Computed properties of Cs4SeS5 (Cm)

This crystal was modelled from Fr2Se3 (Cmc21; itself a constructed crystal) by replacing 83.3% of the Se by S in an ordered pattern, then replacing Fr by Cs.

Method
Our DFT code relaxed the cell in r2SCAN, with our DFT code's soft PAW datasets, plane waves to 500 eV, Gaussian smearing of 0.02 eV. That geometry also served for the hybrid HSE06 (our DFT code) and PBEsol+SOC (VASP). A copy was also relaxed with PBEsol (our DFT code).

Computing times, on virtual CPUs of a shared AMD EPYC server
Method | k-points | One run
r2SCAN (our DFT code) | 4×4×3 | 69 s on 1 CPU
PBEsol (our DFT code) | 4×4×3 | 41 s on 1 CPU
PBEsol+SOC (VASP) | 4×4×3 | not given
r2SCAN+D4 (our DFT code) | 4×4×3 | 52 s on 1 CPU
TM (VASP) | 4×4×3 | not given
HSE06 (our DFT code) | 2×2×2 | 46 s on 1 CPU
DD-RSH-CAM (VASP) | 2×2×2 | not given
One run is the wall time to compute the 10-atom cell from scratch, at fixed geometry with those k-points, plus any analysis of its bands, orbitals and charges, which differs between methods. One run of DD-RSH-CAM (VASP) leaves out the run for its permittivity.

The formation energy's elemental references include the S8 molecule.

Structure
The crystal is monoclinic, Cm (No. 8), with a = 11.180 Å, b = 7.742 Å, c = 8.209 Å, β = 90.6°. Its sites are S 2a (0.7042, 0, 0.204), 4b (0.1639, 0.281, 0.342), 4b (0.3373, 0.227, 0.839); Se 2a (0.2908, 0, 0.684); Cs 2a (0.9265, 0, 0.502), 2a (0.0746, 0, 0.003), 2a (0.6035, 0, 0.727), 2a (0.3982, 0, 0.218).

Properties
Property | Method and value
Band gap (eV) | r2SCAN gives 1.54, HSE06 gives 2.28, PBEsol gives 1.18, PBEsol+SOC gives 1.19
Formation energy (eV/atom) | r2SCAN gives −1.014, PBEsol gives −0.878
Volume per atom (Å³) | r2SCAN gives 35.52, PBEsol gives 33.20
Mean static permittivity | r2SCAN gives 7.3
Bulk modulus (GPa) | PBEsol gives 13
Harmonic-mean electron mass (m_e) | r2SCAN gives 0.661, PBEsol gives 0.619

In r2SCAN the gap is nearly direct; the valence edge is mainly S p. The hybrid DD-RSH-CAM in the program VASP disagrees on the band gap, giving 3.39 eV.

Stability
At 0 K, r2SCAN finds no imaginary vibration at the zone centre.